Relaxed structures from a DFT study of tris(N,N'-diisopropylformamidinato)indium adsorbed on α-cristobalite SiO2(101) with 4.9 single silanols per nm²

They can include metastable forms and reference structures, such as a clean host or a free molecule. Learned potentials proposed many of the starting structures, and made any amorphous part.

A slab (C21H61InN6O64Si32), relaxed in r2SCAN+rVV10 with the first 40 atoms held:
185
Lattice="12.8567 0 0 -2.0524 12.6918 0 0 0 32" pbc="T T F"
H 7.08 2.814 5
H 3.353 5.987 5
H -0.375 9.16 5
H 8.755 12.333 5
H 1.73 0.184 5.474
H 10.859 3.357 5.474
H 7.132 6.53 5.474
H 3.405 9.703 5.474
O 5.86 1.102 6.332
O 2.133 4.275 6.332
O 11.262 7.448 6.332
O 7.535 10.621 6.332
Si 6.589 2.542 6.355
Si 2.862 5.715 6.355
Si -0.866 8.888 6.355
Si 8.264 12.061 6.355
Si 2.254 0.294 6.843
O 9.267 0.518 6.773
Si 11.383 3.467 6.843
O 5.539 3.691 6.773
Si 7.656 6.64 6.843
O 1.812 6.864 6.773
Si 3.929 9.813 6.843
O 10.941 10.037 6.773
O 0 2.816 6.898
O 9.129 5.989 6.898
O 5.402 9.162 6.898
O 1.675 12.335 6.898
Si 5.232 0.017 7.345
O 2.383 1.84 7.29
Si 1.505 3.19 7.345
O 11.512 5.013 7.29
Si 10.634 6.363 7.345
O 7.785 8.186 7.29
Si 6.907 9.536 7.345
O 4.058 11.358 7.29
O 7.806 2.577 7.414
O 4.078 5.75 7.414
O 0.351 8.923 7.414
O 9.48 12.096 7.414
Si 1.65 8.066 7.848
Si 9.105 1.717 7.854
O 10.407 2.673 7.864
Si 5.375 4.893 7.856
O 6.682 5.842 7.865
O 2.954 9.019 7.864
Si 10.78 11.239 7.853
O -0.774 12.194 7.863
O 5.263 0.663 8.821
O 1.532 3.827 8.826
O 10.651 6.974 8.837
O 6.934 10.176 8.823
O 1.436 7.497 9.342
O 8.914 1.137 9.352
O 5.153 4.345 9.361
O 10.592 10.679 9.356
O 0.063 2.156 10.223
O 5.518 8.484 10.237
O 1.772 11.664 10.216
Si 4.595 0.396 10.259
Si 0.852 3.57 10.261
O 9.189 5.348 10.31
Si 9.991 6.757 10.292
Si 6.282 9.911 10.27
O 3.566 1.593 10.6
O -0.169 4.771 10.6
O 8.999 7.991 10.599
O 5.246 11.105 10.606
Si 9.377 1.343 10.891
Si 5.631 4.521 10.9
Si 1.94 7.689 10.867
Si 11.08 10.886 10.888
O 10.855 0.744 11.142
O 7.097 3.881 11.093
O 3.415 7.07 11.055
O -0.304 10.275 11.114
O 9.476 2.908 11.271
O 5.748 6.07 11.347
O 2.061 9.248 11.273
O -1.665 12.45 11.28
O 5.75 0.41 11.39
Si 12.399 1.13 11.372
O 2.005 3.572 11.398
Si 8.629 4.279 11.397
O 11.16 6.755 11.412
Si 4.948 7.48 11.379
O 7.447 9.947 11.388
Si 1.243 10.636 11.361
Si 5.014 12.229 11.748
O 8.337 0.537 11.836
Si 3.327 2.708 11.751
Si -0.37 5.894 11.754
O 0.899 6.895 11.817
Si 8.779 9.102 11.763
O 10.044 10.105 11.846
O 4.587 3.719 11.85
O -0.246 1.841 12.829
O 5.186 8.268 12.773
O 1.46 11.342 12.816
O 8.717 4.891 12.897
H 0.657 1.811 13.174
O 2.996 1.969 13.166
H -0.498 4.217 13.224
O -0.614 5.174 13.191
H 9.558 5.245 13.205
O 8.618 8.4 13.21
H 2.351 11.267 13.187
O 4.654 11.521 13.169
H 3.295 1.057 13.262
H 3.451 6.165 13.446
H 7.747 8.061 13.444
H 5.07 10.674 13.38
H 4.998 7.817 13.648
H 7.4 10.555 14.031
H 2.637 8.404 14.134
H 1.349 7.201 14.328
C 3.347 6.391 14.518
H 8.538 0.089 14.639
H 5.72 5.112 14.603
H 10.297 0.079 14.656
H 1.923 4.795 14.743
C 2.331 7.509 14.683
N 4.631 6.889 15.04
H 9.262 6.917 15.004
H 3.579 4.298 15.094
C 5.695 6.083 15.113
H 9.559 10.664 15.091
C 7.404 10.846 15.092
C 7.356 12.369 15.149
C 2.863 5.116 15.198
H 7.864 4.851 15.285
H 2.605 11.818 15.425
H 1.771 10.265 15.596
H 2.257 7.776 15.741
H 8.72 9.253 15.733
N 6.277 10.176 15.741
C 8.708 10.341 15.695
N 6.711 6.501 15.817
C 9.16 6.413 15.965
H 5.084 11.892 16.025
C 7.859 5.63 16.057
H 10.013 5.744 16.102
C 5.199 10.813 16.148
C 2.109 11.152 16.136
H 9.41 0.027 16.186
H 2.686 5.291 16.261
H 1.232 11.67 16.53
In 5.511 8.237 16.705
N 4.258 10.1 16.732
H 8.829 10.734 16.707
H 9.199 7.17 16.752
C 3.071 10.763 17.257
C 7.718 4.977 17.43
H 6.825 4.352 17.477
H 8.59 4.356 17.651
H 4.415 4.591 17.732
H 2.093 8.921 17.814
H 3.381 11.685 17.773
H 2.712 6.364 18.131
H 7.633 5.749 18.199
H 8.995 9.046 18.297
C 2.399 9.861 18.279
H 7.202 10.93 18.423
N 4.567 7.156 18.452
C 4.016 4.779 18.729
H 1.512 10.342 18.695
C 3.528 6.222 18.85
N 6.418 8.386 18.777
H 3.207 4.07 18.919
H 3.086 9.621 19.091
C 5.455 7.647 19.288
C 8.761 8.811 19.337
H 4.816 4.595 19.453
H 8.952 7.748 19.496
C 7.037 10.643 19.464
C 7.305 9.15 19.635
H 6.002 10.88 19.716
H 9.436 9.385 19.976
H 7.698 11.239 20.098
C 2.953 6.486 20.24
H 2.646 7.527 20.346
H 2.08 5.852 20.404
H 5.405 7.474 20.369
H 7.095 8.879 20.681
H 3.674 6.254 21.027

A slab (C21H61InN6O64Si32), relaxed in r2SCAN+rVV10 with the first 40 atoms held:
185
Lattice="12.8567 0 0 -2.0524 12.6918 0 0 0 32" pbc="T T F"
H 7.08 2.814 5
H 3.353 5.987 5
H -0.375 9.16 5
H 8.755 12.333 5
H 1.73 0.184 5.474
H 10.859 3.357 5.474
H 7.132 6.53 5.474
H 3.405 9.703 5.474
O 5.86 1.102 6.332
O 2.133 4.275 6.332
O 11.262 7.448 6.332
O 7.535 10.621 6.332
Si 6.589 2.542 6.355
Si 2.862 5.715 6.355
Si -0.866 8.888 6.355
Si 8.264 12.061 6.355
Si 2.254 0.294 6.843
O 9.267 0.518 6.773
Si 11.383 3.467 6.843
O 5.539 3.691 6.773
Si 7.656 6.64 6.843
O 1.812 6.864 6.773
Si 3.929 9.813 6.843
O 10.941 10.037 6.773
O 0 2.816 6.898
O 9.129 5.989 6.898
O 5.402 9.162 6.898
O 1.675 12.335 6.898
Si 5.232 0.017 7.345
O 2.383 1.84 7.29
Si 1.505 3.19 7.345
O 11.512 5.013 7.29
Si 10.634 6.363 7.345
O 7.785 8.186 7.29
Si 6.907 9.536 7.345
O 4.058 11.358 7.29
O 7.806 2.577 7.414
O 4.078 5.75 7.414
O 0.351 8.923 7.414
O 9.48 12.096 7.414
Si 9.109 1.722 7.846
Si 10.778 11.238 7.849
O 10.409 2.678 7.863
Si 5.377 4.891 7.854
O 6.679 5.847 7.863
Si 1.647 8.064 7.853
O 2.954 9.015 7.866
O -0.774 12.19 7.865
O 5.266 0.649 8.827
O 1.536 3.825 8.827
O 10.693 7.009 8.815
O 6.889 10.143 8.85
O 8.943 1.147 9.345
O 5.191 4.307 9.349
O 1.421 7.495 9.348
O 10.552 10.668 9.342
O 0.123 2.124 10.241
O 9.208 5.335 10.183
Si 10.005 6.745 10.24
O 1.796 11.633 10.22
Si 4.616 0.368 10.273
Si 0.888 3.552 10.274
O 5.494 8.487 10.342
Si 6.28 9.902 10.331
O 3.575 1.555 10.621
O -0.149 4.739 10.624
O 8.99 7.954 10.557
O 5.277 11.104 10.732
Si 9.435 1.375 10.868
Si 5.676 4.495 10.884
Si 1.926 7.655 10.878
Si 11.081 10.84 10.861
O 3.389 7.005 11.04
O -0.302 10.208 11.004
O 10.896 0.745 11.135
O 7.161 3.898 11.105
O 9.564 2.943 11.241
Si 8.701 4.304 11.332
O 5.777 6.051 11.29
O 2.06 9.21 11.304
Si 1.229 10.594 11.332
O -1.644 12.396 11.276
O 5.775 0.399 11.395
Si 12.449 1.092 11.379
O 2.052 3.568 11.397
O 11.149 6.736 11.382
Si 4.907 7.41 11.408
O 7.473 9.904 11.427
Si 8.8 9.037 11.748
O 8.373 0.628 11.819
Si 3.366 2.692 11.756
O 4.647 3.676 11.829
Si -0.39 5.875 11.753
O 0.882 6.868 11.837
O 10.059 10.052 11.834
Si 5.07 12.29 11.818
O -0.189 1.773 12.847
O 8.919 5.025 12.785
O 1.363 11.325 12.781
O 4.927 7.997 12.914
H 9.824 4.988 13.128
H 8.701 7.296 13.142
H 0.717 1.739 13.185
O 3.021 1.99 13.186
O -0.759 5.168 13.175
O 8.592 8.255 13.154
H -0.386 4.296 13.345
H 5.757 8.277 13.311
O 4.884 11.676 13.3
H 3.417 1.128 13.361
H 2.028 10.983 13.388
H 6.389 1.9 13.679
H 8.851 2.035 13.874
H 5.155 12.245 14.048
H 6.85 3.561 14.056
H 7.723 12.6 14.238
C 6.842 2.54 14.44
H 3.48 10.199 14.685
H 8.38 10.407 14.727
C 8.25 2.083 14.793
H 6.017 9.625 14.785
H 1.796 9.661 14.978
C 7.111 12.548 15.149
H 2.852 12.68 15.102
H 6.21 2.513 15.33
H 8.923 4.07 15.336
H 7.128 8.308 15.263
H 1.156 12.169 15.289
N 8.199 0.747 15.384
C 2.751 9.914 15.45
C 6.732 9.286 15.539
C 7.853 10.313 15.687
C 8.921 3.061 15.753
C 2.099 12.326 15.816
H 3.128 9.007 15.926
H 9.95 2.757 15.952
N 7.251 11.59 16.028
H 9.3 8.928 16.497
H 6.192 9.197 16.485
C 2.576 11.037 16.474
H 4.004 0.417 16.561
H 8.382 3.078 16.704
C 8.846 9.887 16.757
H 9.64 10.627 16.873
H 1.806 10.72 17.194
N 3.81 11.298 17.197
H 4.917 2.41 17.277
H 11.455 0.702 17.392
In 5.732 12.504 17.426
H 5.94 3.789 17.691
H 8.334 9.778 17.717
H 11.277 2.407 17.828
C 5.238 3.058 18.096
C 11.527 1.418 18.215
C 4.157 10.515 18.2
H 4.361 3.588 18.473
H 3.485 9.72 18.544
H 12.559 1.435 18.572
N 7.061 1.537 18.689
N 9.215 0.911 18.821
N 5.329 10.736 18.75
H 4.614 0.498 19.002
C 8.245 1.683 19.249
C 5.889 2.226 19.195
H 5.54 8.067 19.23
H 8.897 11.59 19.2
C 10.567 1.014 19.331
C 4.9 1.217 19.774
H 6.89 10.078 19.893
H 8.409 2.422 20.046
H 6.205 2.905 20.001
C 5.796 10.095 19.965
C 8.94 12.379 19.954
H 3.998 1.713 20.14
H 10.593 1.79 20.112
C 5.321 8.653 20.125
H 4.247 8.602 20.318
H 9.962 12.434 20.335
H 5.353 0.661 20.597
H 8.275 12.104 20.774
H 5.826 8.188 20.973
H 5.761 11.967 21.05
C 5.428 10.937 21.188
H 4.343 10.945 21.322
H 5.886 10.537 22.096

A slab (C21H61InN6O64Si32), relaxed in r2SCAN+rVV10 with the first 40 atoms held:
185
Lattice="12.8567 0 0 -2.0524 12.6918 0 0 0 32" pbc="T T F"
H 7.08 2.814 5
H 3.353 5.987 5
H -0.375 9.16 5
H 8.755 12.333 5
H 1.73 0.184 5.474
H 10.859 3.357 5.474
H 7.132 6.53 5.474
H 3.405 9.703 5.474
O 5.86 1.102 6.332
O 2.133 4.275 6.332
O 11.262 7.448 6.332
O 7.535 10.621 6.332
Si 6.589 2.542 6.355
Si 2.862 5.715 6.355
Si -0.866 8.888 6.355
Si 8.264 12.061 6.355
Si 2.254 0.294 6.843
O 9.267 0.518 6.773
Si 11.383 3.467 6.843
O 5.539 3.691 6.773
Si 7.656 6.64 6.843
O 1.812 6.864 6.773
Si 3.929 9.813 6.843
O 10.941 10.037 6.773
O 0 2.816 6.898
O 9.129 5.989 6.898
O 5.402 9.162 6.898
O 1.675 12.335 6.898
Si 5.232 0.017 7.345
O 2.383 1.84 7.29
Si 1.505 3.19 7.345
O 11.512 5.013 7.29
Si 10.634 6.363 7.345
O 7.785 8.186 7.29
Si 6.907 9.536 7.345
O 4.058 11.358 7.29
O 7.806 2.577 7.414
O 4.078 5.75 7.414
O 0.351 8.923 7.414
O 9.48 12.096 7.414
Si 9.106 1.719 7.853
O 10.407 2.675 7.864
Si 5.379 4.891 7.852
O 6.679 5.849 7.864
Si 1.651 8.066 7.853
O 2.953 9.02 7.864
Si 10.779 11.238 7.852
O -0.775 12.193 7.864
O 5.258 0.665 8.818
O 1.52 3.832 8.825
O 10.661 7.004 8.823
O 6.91 10.178 8.827
O 5.197 4.3 9.345
O 8.922 1.146 9.353
O 1.459 7.5 9.355
O 10.582 10.665 9.35
Si 4.571 0.413 10.25
O 9.188 5.355 10.237
O 1.74 11.684 10.208
O 0.061 2.179 10.252
Si 0.85 3.594 10.268
Si 9.98 6.767 10.261
O 5.462 8.525 10.252
Si 6.246 9.943 10.277
O 3.54 1.614 10.572
O -0.161 4.807 10.606
O 8.968 7.982 10.582
O 5.239 11.154 10.632
Si 9.39 1.366 10.889
Si 5.662 4.515 10.882
Si 1.929 7.713 10.891
Si 11.057 10.877 10.885
O 3.396 7.097 11.145
O -0.326 10.268 11.122
O 10.857 0.753 11.153
O 7.138 3.923 11.151
O 5.764 6.084 11.239
O 9.516 2.934 11.253
O 2.046 9.278 11.274
O -1.678 12.443 11.259
O 5.723 0.443 11.383
Si 12.405 1.132 11.387
O 2.015 3.614 11.392
Si 8.684 4.311 11.379
O 11.137 6.787 11.394
Si 4.948 7.469 11.378
O 7.417 9.96 11.395
Si 1.217 10.66 11.359
Si 3.328 2.729 11.73
Si 8.738 9.093 11.741
O 8.327 0.596 11.835
O 4.611 3.712 11.815
Si -0.395 5.931 11.751
O 0.876 6.928 11.839
O 10.008 10.092 11.835
Si 5 12.294 11.763
O 8.925 4.996 12.838
O 5.166 8.117 12.848
O 1.429 11.389 12.803
O -0.217 1.805 12.852
O 2.979 1.996 13.141
H 0.691 1.766 13.184
H 9.828 4.945 13.181
O -0.74 5.221 13.175
H 6.066 8.114 13.2
O 8.396 8.362 13.153
H 2.301 11.284 13.208
O 4.624 11.641 13.201
H 3.342 1.115 13.285
H 8.772 7.492 13.325
H -0.329 4.372 13.371
H 5.199 10.984 13.607
H 2.942 6.736 14.012
H 4.067 4.8 14.054
H 6.355 5.759 14.105
H 2.315 9.111 14.067
H 6.409 4 14.276
H -0.098 9.247 14.527
H 0.418 7.55 14.559
C 6.083 4.926 14.756
H 7.211 10.358 14.887
C 4.581 4.907 15.02
C 3.277 6.934 15.039
H 5.705 9.396 14.977
C 0.515 8.514 15.061
C 1.976 8.959 15.105
H 4.573 2.786 15.484
C 6.369 10.073 15.525
H 1.456 11.036 15.457
N 4.146 6.147 15.633
H 6.631 5.034 15.696
N 2.83 7.964 15.727
H 3.152 10.635 15.823
H 5.801 10.969 15.788
C 4.202 3.723 15.905
H 7.251 7.455 15.882
H 8.643 8.553 15.9
C 2.122 10.273 15.862
H 3.119 3.651 16.009
H 0.123 8.409 16.076
C 7.781 8.208 16.473
H 0.8 5.792 16.699
C 6.843 9.36 16.798
H 4.631 3.86 16.901
H 1.869 10.118 16.914
H 1.184 4.181 17.321
H 8.132 7.734 17.39
H 7.389 10.092 17.413
C 0.639 5.103 17.532
In 4.023 7.348 17.543
N 5.706 8.863 17.545
H -0.427 4.872 17.592
H 7.25 5.616 18.177
H 6.599 3.979 18.319
H 0.475 7.739 18.389
C 5.048 9.653 18.376
N 2.537 6.096 18.701
H 5.471 10.618 18.678
C 1.141 5.739 18.827
N 3.884 9.223 18.799
C 6.959 4.837 18.888
N 4.736 5.814 19.042
H 3.321 11.884 19.123
H -0.737 6.759 19.232
C 0.329 6.985 19.168
C 3.499 5.477 19.347
H 7.846 4.536 19.449
H 2.048 9.762 19.524
H 1.028 5.01 19.644
C 5.876 5.374 19.817
C 3.096 9.845 19.843
H 6.688 7.361 20.011
H 3.285 4.714 20.109
H 0.655 7.414 20.117
C 3.397 11.325 20.058
H 5.558 4.563 20.491
H 4.398 11.474 20.47
C 6.412 6.528 20.663
H 2.685 11.748 20.767
H 3.037 8.001 20.971
C 3.239 9.059 21.146
H 7.291 6.225 21.236
H 5.648 6.883 21.357
H 4.26 9.152 21.528
H 2.548 9.429 21.908

The free adsorbate (C21H45InN6), relaxed in r2SCAN+rVV10:
73
C21H45InN6
In 0.059 -0.075 -0.108
C 2.399 -3.304 0.421
C 2.5 -2.534 -0.895
C 3.769 -1.693 -0.932
N 1.336 -1.688 -1.068
C 0.35 -2.032 -1.87
N -0.77 -1.351 -1.772
C -1.859 -1.493 -2.713
C -1.996 -0.219 -3.545
C -3.149 -1.794 -1.957
H 3.285 -3.922 0.588
H 2.304 -2.598 1.25
H 1.518 -3.947 0.425
H 2.536 -3.259 -1.722
H 4.657 -2.317 -0.816
H 3.847 -1.147 -1.874
H 3.755 -0.967 -0.116
H 0.459 -2.857 -2.588
H -1.642 -2.334 -3.389
H -2.826 -0.293 -4.251
H -2.177 0.631 -2.882
H -1.078 -0.023 -4.102
H -3.347 -0.993 -1.239
H -3.064 -2.729 -1.401
H -4.001 -1.866 -2.636
C -1.49 -3.481 1.467
C -1.882 -2.1 1.99
C -2.225 -2.151 3.475
N -0.861 -1.133 1.648
C 0.006 -0.608 2.484
N 0.951 0.148 1.958
C 1.816 0.967 2.781
C 1.45 2.442 2.62
C 3.276 0.73 2.408
H -0.615 -3.851 2.008
H -2.306 -4.197 1.594
H -1.236 -3.422 0.408
H -2.79 -1.793 1.451
H -1.388 -2.534 4.064
H -2.492 -1.163 3.855
H -3.072 -2.819 3.635
H -0.041 -0.767 3.567
H 1.675 0.684 3.835
H 2.107 3.081 3.214
H 1.541 2.727 1.569
H 0.417 2.619 2.927
H 3.943 1.333 3.028
H 3.439 1.007 1.364
H 3.542 -0.321 2.528
C -2.847 1.808 1.665
C -2.44 2.444 0.343
C -3.585 2.377 -0.667
N -1.253 1.777 -0.159
C -0.386 2.413 -0.92
N 0.707 1.757 -1.247
C 1.717 2.223 -2.177
C 3.083 2.188 -1.499
C 1.442 3.599 -2.77
H -2.035 1.871 2.391
H -3.072 0.749 1.512
H -3.731 2.296 2.079
H -2.208 3.504 0.528
H -4.473 2.892 -0.291
H -3.296 2.837 -1.614
H -3.849 1.336 -0.865
H -0.572 3.441 -1.246
H 1.746 1.502 -3.009
H 3.881 2.414 -2.21
H 3.268 1.201 -1.075
H 3.121 2.922 -0.689
H 0.49 3.631 -3.302
H 1.43 4.367 -1.992
H 2.231 3.856 -3.478
